Relaxed point defects in YLuAl2O6 (Pmn21)

Each is one defect in a periodic cell, named by the atoms that it adds and removes. Nearby atoms may have rearranged, and its site needn't be the most stable one. Unless it was free, the lattice is the bulk crystal's, which may come from another functional.

One interstitial Cu atom (Al16CuLu8O48Y8, charge +1), loosely relaxed in r2SCAN:
81
Lattice="0 0 -10.2743 7.342 5.3303 -5.1372 7.342 -5.3303 -5.1372" pbc="T T T"
O 11.009 -1.231 -17.531
O 13.185 0.26 -16.955
O 8.861 2.875 -16.468
O 11.029 1.45 -15.854
Al 9.212 -3.961 -15.432
Lu 11.008 -1.639 -15.365
Al 9.197 1.326 -15.403
Al 12.824 1.291 -15.374
O 7.363 -4.065 -14.911
O 7.346 1.204 -14.948
O 12.507 -0.278 -14.375
O 9.545 -0.244 -14.367
O 9.529 -2.858 -13.909
O 9.6 2.405 -13.888
O 5.204 -2.871 -13.839
O 7.26 3.633 -13.403
O 7.333 -1.335 -13.241
Y 11.062 1.007 -12.861
Al 5.485 3.948 -12.873
Al 9.206 -1.308 -12.841
Al 5.471 -1.233 -12.826
Lu 7.346 1.56 -12.779
Al 9.392 3.806 -12.76
Lu 7.203 -3.391 -12.55
O 3.662 -1.178 -12.374
O 11.02 -1.222 -12.353
O 13.194 0.244 -11.816
O 5.836 0.28 -11.785
O 8.877 0.262 -11.784
O 5.793 -2.352 -11.264
O 8.817 -2.41 -11.321
O 5.857 2.903 -11.345
O 8.853 2.868 -11.322
O 3.68 1.503 -10.728
O 11.04 1.485 -10.666
Y 7.348 -0.975 -10.275
Al 9.202 1.334 -10.258
Al 5.501 1.354 -10.283
Y 7.342 4.262 -10.318
Lu 3.738 -1.675 -10.225
Lu 10.989 -1.675 -10.185
O 7.322 -4.125 -9.84
O 7.353 1.241 -9.798
O 12.502 -0.266 -9.259
O 5.191 -0.256 -9.221
O 9.515 -0.256 -9.236
O 2.391 -0.244 -9.235
O 9.471 -2.903 -8.772
O 5.17 2.441 -8.793
O 9.527 2.437 -8.751
O 5.192 -2.919 -8.733
Cu 0.615 0.017 -8.446
O 7.348 -1.46 -8.116
O 7.338 3.846 -8.088
Y 11.019 1.009 -7.768
Y 3.701 1.056 -7.773
Al 5.529 -1.34 -7.674
Al 9.178 -1.333 -7.701
Al 5.477 3.962 -7.741
Lu 7.342 -3.67 -7.647
Lu 7.362 1.609 -7.627
O 3.742 -1.23 -7.144
O 1.478 0.206 -6.652
O 5.868 0.24 -6.658
O 8.851 0.245 -6.663
O 5.888 -2.458 -6.169
O 8.854 -2.431 -6.205
O 5.781 2.832 -6.244
O 3.633 1.446 -5.581
Y 7.253 4.195 -5.42
Y 7.363 -1.038 -5.195
Al 5.53 -3.998 -5.108
Al 1.823 1.314 -5.137
Al 5.487 1.308 -5.135
Lu 3.696 -1.655 -4.976
O 2.155 -0.263 -4.093
O 5.145 -0.235 -4.09
O 5.085 2.414 -3.662
Al 1.848 -1.339 -2.56
Y 3.63 1.074 -2.625
O 1.467 0.252 -1.511

One interstitial Cu atom (Al16CuLu8O48Y8, charge +3), loosely relaxed in r2SCAN:
81
Lattice="0 0 -10.2743 7.342 5.3303 -5.1372 7.342 -5.3303 -5.1372" pbc="T T T"
O 11.006 -1.258 -17.556
O 13.231 0.218 -16.949
O 8.875 2.849 -16.471
O 11.005 1.235 -15.897
Al 9.016 -3.91 -15.476
Lu 11.006 -1.611 -15.37
Al 9.118 1.231 -15.417
Al 12.894 1.236 -15.417
O 7.259 -4.04 -14.993
O 7.339 1.162 -14.93
O 9.515 -0.284 -14.369
O 12.496 -0.28 -14.369
O 9.494 -2.892 -13.95
O 5.243 2.439 -13.863
O 9.536 2.416 -13.944
O 7.364 3.878 -13.308
O 7.333 -1.502 -13.234
Al 9.14 -1.312 -12.87
Al 12.875 -1.311 -12.872
Y 11.006 0.998 -12.904
Lu 7.337 -3.721 -12.787
Al 5.507 -1.331 -12.832
Lu 7.381 1.668 -12.805
Al 5.542 4.001 -12.839
O 3.664 -1.202 -12.384
O 11.007 -1.301 -12.342
O 5.895 0.28 -11.831
O 8.848 0.252 -11.826
O 13.167 0.252 -11.828
O 8.915 -2.49 -11.36
O 8.993 2.954 -11.385
O 5.793 -2.476 -11.329
O 5.85 2.921 -11.343
O 11.007 1.433 -10.706
O 3.667 1.329 -10.648
Lu 3.659 -2.064 -10.407
Y 7.394 -1.05 -10.413
Al 9.208 1.339 -10.299
Al 12.807 1.338 -10.299
Al 5.655 1.424 -10.34
Y 7.409 4.243 -10.323
Al 9.127 -4.018 -10.202
Lu 11.006 -1.613 -10.06
O 7.413 1.297 -9.86
O 7.332 -4.167 -9.795
O 1.933 -0.194 -9.327
O 5.406 -0.179 -9.317
Cu 3.669 0.091 -9.279
O 12.52 -0.25 -9.241
O 9.493 -0.248 -9.239
O 5.132 -2.91 -8.807
O 5.175 2.443 -8.813
O 9.536 2.451 -8.787
O 9.429 -2.89 -8.728
O 7.307 -1.454 -8.173
O 7.339 3.828 -8.102
Y 11.007 0.995 -7.846
Lu 7.294 -3.664 -7.669
Al 1.798 -1.277 -7.745
Al 5.533 -1.279 -7.744
Al 9.129 -1.329 -7.701
O 3.666 -0.888 -7.711
Lu 7.331 1.608 -7.651
Al 9.162 4 -7.698
Y 3.665 1.683 -7.335
O 8.779 0.214 -6.671
O 1.54 0.273 -6.657
O 5.79 0.272 -6.653
O 5.683 -2.378 -6.247
O 8.82 -2.413 -6.206
O 5.757 2.84 -6.224
O 3.665 1.456 -5.261
Y 7.277 4.279 -5.276
Y 7.26 -1.089 -5.183
Al 5.544 1.312 -5.063
Lu 3.665 -1.679 -4.999
O 2.157 -0.277 -4.086
O 5.171 -0.278 -4.084
O 5.137 -2.882 -3.647
Y 3.664 1.031 -2.692
O 1.435 0.278 -1.559

One interstitial Cu atom (Al16CuLu8O48Y8, charge -1), loosely relaxed in r2SCAN:
81
Lattice="0 0 -10.2743 7.342 5.3303 -5.1372 7.342 -5.3303 -5.1372" pbc="T T T"
O 11.012 -1.352 -17.872
O 13.075 0.209 -16.913
Lu 11.012 -0.661 -15.89
O 11.012 1.622 -15.776
Al 9.136 1.453 -15.357
O 7.342 1.222 -14.964
O 7.344 -4.116 -14.943
Cu 11.014 -2.487 -14.471
O 9.468 -0.107 -14.318
O 12.557 -0.107 -14.318
O 5.212 -2.895 -13.896
O 5.224 2.369 -13.907
O 9.484 2.475 -13.861
O 9.337 -3.118 -13.676
O 7.367 -1.468 -13.281
O 7.326 3.868 -13.278
Y 11.012 1.086 -12.875
Al 5.531 3.943 -12.913
Lu 7.348 -3.685 -12.765
Al 5.529 -1.33 -12.848
Al 9.222 -1.329 -12.844
Al 12.802 -1.329 -12.843
Lu 7.342 1.633 -12.769
Al 9.142 3.978 -12.819
O 3.67 -1.243 -12.42
O 11.012 -1.139 -12.26
O 5.883 0.223 -11.806
O 8.819 0.273 -11.8
O 13.205 0.274 -11.8
O 5.86 2.849 -11.381
O 5.872 -2.426 -11.339
O 8.851 -2.413 -11.283
O 8.809 2.891 -11.317
O 3.67 1.083 -10.703
O 11.012 1.492 -10.657
Al 9.153 -4.009 -10.27
Y 7.355 -1.008 -10.348
Al 1.849 1.339 -10.263
Al 5.491 1.339 -10.263
Al 9.148 1.34 -10.285
Y 7.287 4.284 -10.33
Al 5.546 -3.877 -10.22
Lu 3.668 -1.495 -10.228
Lu 11.012 -1.683 -10.131
O 7.34 -4.108 -9.827
O 7.337 1.214 -9.806
O 9.474 -0.251 -9.277
O 12.549 -0.253 -9.278
O 2.141 -0.3 -9.193
O 5.198 -0.301 -9.194
O 9.457 -2.96 -8.771
O 9.469 2.436 -8.761
O 5.197 -2.856 -8.721
O 5.346 2.21 -8.536
O 7.355 -1.464 -8.14
O 7.314 3.863 -8.143
Y 11.011 1.068 -7.861
Al 9.151 -1.388 -7.775
Al 5.539 -1.353 -7.681
Y 3.67 0.894 -7.658
Al 9.153 4 -7.711
Lu 7.34 -3.698 -7.631
Lu 7.336 1.645 -7.628
O 3.67 -1.265 -7.167
O 1.455 0.211 -6.623
O 5.885 0.211 -6.624
O 8.948 0.207 -6.637
O 8.823 -2.482 -6.244
O 5.871 -2.438 -6.178
O 8.81 2.903 -6.203
O 5.83 2.918 -6.143
O 3.67 1.439 -5.532
Y 7.393 -1.047 -5.194
Y 7.326 4.323 -5.212
Al 5.534 -3.99 -5.146
Al 5.529 1.322 -5.132
Lu 3.67 -1.65 -5.006
O 2.164 -0.268 -4.094
O 5.176 -0.269 -4.094
Y 3.67 1.044 -2.616
O 1.459 0.222 -1.53

One interstitial Cu atom (Al16CuLu8O48Y8, charge -3), loosely relaxed in r2SCAN:
81
Lattice="0 0 -10.2743 7.342 5.3303 -5.1372 7.342 -5.3303 -5.1372" pbc="T T T"
Al 12.836 -1.259 -18.005
O 11.034 -1.132 -17.491
O 13.254 0.314 -17.056
O 8.9 2.897 -16.475
O 11.04 1.426 -15.837
Al 9.168 1.33 -15.401
Lu 11.05 -1.649 -15.208
O 7.341 -4.138 -15.016
O 7.325 1.206 -14.946
O 12.741 -0.259 -14.594
O 9.395 -0.231 -14.379
O 9.432 -2.96 -13.916
O 5.201 2.442 -13.892
O 9.548 2.421 -13.937
O 7.252 -1.527 -13.391
O 7.359 3.925 -13.332
Y 11.176 0.9 -13.022
Lu 7.415 -3.674 -12.863
Al 5.483 -1.351 -12.889
Al 9.217 3.95 -12.889
Lu 7.181 1.755 -12.833
Al 8.881 -1.069 -12.746
Cu 10.942 -1.874 -12.599
O 3.653 -1.255 -12.417
O 5.668 0.282 -11.886
O 13.248 0.259 -11.885
O 8.161 0.27 -11.815
O 10.235 -0.353 -11.573
O 8.633 -2.457 -11.351
O 5.79 -2.414 -11.372
O 8.82 2.846 -11.407
O 5.862 2.931 -11.384
O 3.676 1.506 -10.722
O 11.055 1.626 -10.722
Al 9.214 1.171 -10.455
Al 5.577 -3.998 -10.363
Y 7.391 4.291 -10.385
Al 9.172 -3.994 -10.311
Al 1.866 1.333 -10.298
Al 5.521 1.307 -10.332
Al 12.832 1.339 -10.318
Lu 3.675 -1.7 -10.234
Y 7.237 -1.085 -10.247
Lu 10.981 -1.73 -10.123
O 7.39 -4.103 -9.82
O 7.346 1.141 -9.793
O 2.19 -0.297 -9.301
O 5.166 -0.319 -9.295
O 12.497 -0.25 -9.303
O 9.507 -0.232 -9.173
O 5.398 2.324 -8.861
O 5.287 -2.879 -8.832
O 9.501 2.419 -8.796
O 9.478 -2.89 -8.744
O 7.42 3.851 -8.172
O 7.36 -1.43 -8.071
Y 3.715 1.006 -7.757
Y 10.991 1.074 -7.813
Al 5.656 3.971 -7.824
Al 5.494 -1.36 -7.713
Al 9.217 -1.301 -7.676
Lu 7.374 1.625 -7.71
Al 9.198 3.965 -7.737
Lu 7.39 -3.65 -7.649
O 3.69 -1.27 -7.251
O 1.528 0.227 -6.694
O 5.845 0.24 -6.7
O 8.83 0.269 -6.648
O 5.887 -2.448 -6.232
O 8.86 -2.428 -6.208
O 6.042 2.839 -6.212
O 3.671 1.315 -5.374
Y 7.346 -1.022 -5.261
Al 5.52 1.334 -5.178
Y 7.372 4.303 -5.245
Lu 3.642 -1.632 -5.091
O 2.145 -0.284 -4.11
O 5.182 -0.294 -4.137
O 5.169 -2.914 -3.647
Y 3.668 0.992 -2.691
O 1.524 0.258 -1.569

One interstitial Cu atom (Al16CuLu8O48Y8, charge -2, atomic moments summing to 0.8 μB), loosely relaxed in r2SCAN:
81
Lattice="0 0 -10.2743 7.342 5.3303 -5.1372 7.342 -5.3303 -5.1372" pbc="T T T"
Al 12.846 -1.261 -18
O 11.036 -1.162 -17.51
O 13.247 0.304 -17.037
O 8.876 -2.435 -16.482
O 8.9 2.889 -16.474
O 11.04 1.418 -15.831
Al 9.169 1.324 -15.394
Lu 11.048 -1.66 -15.246
O 7.341 -4.137 -15.006
O 7.327 1.197 -14.956
O 12.702 -0.264 -14.548
O 9.434 -0.236 -14.351
O 9.438 -2.965 -13.905
O 5.19 2.442 -13.903
O 9.549 2.417 -13.926
O 7.243 -1.511 -13.391
O 7.353 3.921 -13.338
Y 11.165 0.922 -13.004
Lu 7.408 -3.671 -12.851
Al 5.474 -1.34 -12.892
Al 9.206 3.951 -12.879
Lu 7.177 1.754 -12.848
Al 8.854 -1.041 -12.742
Cu 10.897 -1.917 -12.633
O 3.652 -1.251 -12.409
O 13.234 0.25 -11.878
O 5.675 0.284 -11.883
O 8.177 0.297 -11.801
O 10.247 -0.383 -11.591
O 5.796 -2.42 -11.374
O 8.677 -2.449 -11.369
O 5.857 2.927 -11.381
O 8.813 2.862 -11.392
O 3.682 1.495 -10.698
O 11.045 1.624 -10.738
Al 5.573 -4.003 -10.353
Al 9.194 1.203 -10.43
Y 7.385 4.293 -10.379
Al 1.856 1.329 -10.291
Al 5.542 1.307 -10.331
Al 12.831 1.344 -10.317
Lu 3.675 -1.706 -10.234
Y 7.245 -1.089 -10.249
Lu 10.994 -1.684 -10.105
O 7.388 -4.1 -9.827
O 7.351 1.134 -9.772
O 2.201 -0.299 -9.294
O 5.168 -0.328 -9.292
O 12.494 -0.239 -9.289
O 9.519 -0.228 -9.175
O 5.411 2.318 -8.855
O 5.278 -2.891 -8.824
O 9.498 -2.883 -8.764
O 9.507 2.425 -8.796
O 7.423 3.858 -8.165
O 7.367 -1.449 -8.076
Y 3.733 0.965 -7.834
Y 10.994 1.073 -7.801
Al 5.655 3.954 -7.807
Lu 7.388 -3.668 -7.653
Al 5.505 -1.372 -7.71
Al 9.212 -1.307 -7.68
Lu 7.377 1.621 -7.692
Al 9.202 3.973 -7.737
O 3.691 -1.261 -7.252
O 1.518 0.225 -6.697
O 5.851 0.231 -6.707
O 8.842 0.258 -6.642
O 5.891 -2.454 -6.232
O 6.009 2.844 -6.211
O 3.671 1.388 -5.493
Y 7.347 -1.03 -5.27
Al 1.842 1.338 -5.186
Al 5.508 1.329 -5.186
Y 7.371 4.303 -5.248
Lu 3.638 -1.63 -5.091
O 2.166 -0.261 -4.114
O 5.152 -0.27 -4.144
O 5.158 -2.906 -3.652
Y 3.668 1.01 -2.661
O 1.528 0.259 -1.562

One interstitial Cu atom (Al16CuLu8O48Y8, atomic moments summing to 0.9 μB), loosely relaxed in r2SCAN:
81
Lattice="0 0 -10.2743 7.342 5.3303 -5.1372 7.342 -5.3303 -5.1372" pbc="T T T"
O 11.012 -1.302 -17.867
O 13.068 0.211 -16.914
Lu 11.011 -0.699 -15.856
O 11.012 1.546 -15.824
Al 9.127 1.43 -15.37
O 7.344 1.205 -14.955
O 7.346 -4.115 -14.945
Cu 11.013 -2.501 -14.409
O 9.485 -0.164 -14.325
O 12.539 -0.164 -14.326
O 5.207 -2.889 -13.903
O 5.219 2.38 -13.9
O 9.502 2.458 -13.882
O 9.331 -3.061 -13.717
O 7.35 -1.46 -13.263
O 7.331 3.862 -13.276
Y 11.011 1.073 -12.857
Al 5.532 3.955 -12.911
Lu 7.347 -3.682 -12.763
Al 5.52 -1.324 -12.84
Al 9.189 -1.32 -12.814
Al 12.834 -1.32 -12.814
Lu 7.328 1.635 -12.767
Al 9.147 3.972 -12.828
O 3.67 -1.233 -12.396
O 11.012 -1.168 -12.289
O 5.867 0.236 -11.798
O 8.821 0.272 -11.807
O 13.203 0.274 -11.808
O 5.826 2.876 -11.354
O 5.861 -2.431 -11.335
O 8.844 -2.419 -11.284
O 8.811 2.885 -11.33
O 3.67 1.224 -10.689
O 11.012 1.486 -10.646
Al 9.156 -4.01 -10.264
Y 7.346 -1.015 -10.343
Al 1.839 1.332 -10.266
Al 5.501 1.331 -10.266
Al 9.142 1.341 -10.292
Y 7.301 4.271 -10.321
Al 5.554 -3.9 -10.233
Lu 3.67 -1.557 -10.215
Lu 11.012 -1.681 -10.137
O 7.338 -4.125 -9.818
O 7.336 1.215 -9.808
O 9.471 -0.246 -9.28
O 12.553 -0.247 -9.282
O 2.158 -0.293 -9.202
O 5.182 -0.294 -9.203
O 9.462 -2.95 -8.765
O 9.473 2.443 -8.768
O 5.179 -2.874 -8.743
O 5.351 2.267 -8.578
O 7.35 -1.469 -8.139
O 7.331 3.871 -8.126
Y 11.011 1.081 -7.919
Al 9.149 -1.375 -7.774
Al 5.535 -1.359 -7.69
Al 9.162 4.006 -7.703
Lu 7.354 -3.696 -7.631
Y 3.67 0.887 -7.648
Lu 7.336 1.648 -7.626
O 3.67 -1.276 -7.181
O 1.469 0.218 -6.635
O 5.871 0.219 -6.636
O 8.955 0.21 -6.638
O 8.856 -2.455 -6.218
O 5.87 -2.445 -6.191
O 8.821 2.898 -6.2
O 5.838 2.913 -6.145
O 3.67 1.442 -5.529
Al 5.539 -3.989 -5.154
Y 7.38 -1.059 -5.185
Y 7.337 4.315 -5.206
Al 5.526 1.32 -5.126
Lu 3.671 -1.642 -5.015
O 2.169 -0.265 -4.091
O 5.171 -0.266 -4.092
Y 3.67 1.047 -2.609
O 1.474 0.235 -1.523

One interstitial Cu atom (Al16CuLu8O48Y8, charge +2, atomic moments summing to 0.9 μB), loosely relaxed in r2SCAN:
81
Lattice="0 0 -10.2743 7.342 5.3303 -5.1372 7.342 -5.3303 -5.1372" pbc="T T T"
O 11.028 -1.228 -17.503
O 13.404 0.217 -17.138
O 8.847 -2.443 -16.458
O 8.9 2.871 -16.469
O 11.106 1.445 -15.921
Al 9.147 -3.959 -15.394
Al 9.236 1.309 -15.424
Lu 11.013 -1.65 -15.34
O 7.356 1.204 -14.983
O 7.337 -4.131 -14.825
O 12.554 -0.274 -14.434
O 9.577 -0.231 -14.376
O 9.447 -2.859 -13.853
O 9.662 2.386 -13.934
O 5.229 -2.837 -13.842
O 7.309 3.525 -13.454
O 7.335 -1.192 -13.25
Al 5.466 3.871 -12.897
Al 5.433 -1.204 -12.827
Al 9.247 -1.244 -12.838
Y 11.105 1.033 -12.846
Lu 7.335 1.455 -12.801
Al 9.368 3.752 -12.794
Lu 7.278 -3.197 -12.596
O 3.649 -1.164 -12.361
O 11.044 -1.195 -12.38
O 5.793 0.29 -11.764
O 8.902 0.277 -11.775
O 13.213 0.257 -11.826
O 8.838 -2.357 -11.304
O 5.82 -2.333 -11.273
O 8.852 2.849 -11.337
O 5.824 2.89 -11.344
O 3.627 1.446 -10.63
O 11.052 1.482 -10.641
Al 5.536 -4.002 -10.252
Al 5.488 1.349 -10.257
Al 9.201 1.34 -10.257
Y 7.354 4.23 -10.297
Lu 3.713 -1.679 -10.226
Lu 10.984 -1.669 -10.215
Y 7.355 -0.957 -10.237
O 7.345 -4.119 -9.867
O 7.343 1.243 -9.782
O 12.512 -0.3 -9.277
O 2.088 -0.287 -9.156
O 5.149 -0.264 -9.215
O 9.523 -0.255 -9.226
O 5.222 -2.918 -8.752
O 9.469 -2.898 -8.762
O 5.154 2.444 -8.779
O 9.532 2.448 -8.764
Cu 0.359 -0.008 -8.196
O 7.352 -1.447 -8.094
O 7.348 3.839 -8.078
Y 3.671 1.032 -7.775
Y 11.04 1.009 -7.83
Lu 7.353 -3.67 -7.671
Al 5.525 -1.343 -7.683
Al 9.191 -1.329 -7.691
Al 5.496 3.967 -7.742
Lu 7.357 1.607 -7.605
O 3.728 -1.262 -7.193
O 1.518 0.192 -6.65
O 5.845 0.232 -6.66
O 8.87 0.242 -6.666
O 5.888 -2.468 -6.171
O 5.797 2.843 -6.237
O 3.626 1.46 -5.61
Y 7.292 4.19 -5.426
Y 7.353 -1.011 -5.23
Al 5.531 -4.004 -5.109
Al 1.832 1.317 -5.129
Al 5.472 1.315 -5.145
Lu 3.692 -1.638 -5.011
O 2.159 -0.255 -4.087
O 5.126 -0.217 -4.09
O 5.064 2.397 -3.667
Al 1.855 -1.343 -2.568
Y 3.603 1.084 -2.582
O 1.459 0.258 -1.493
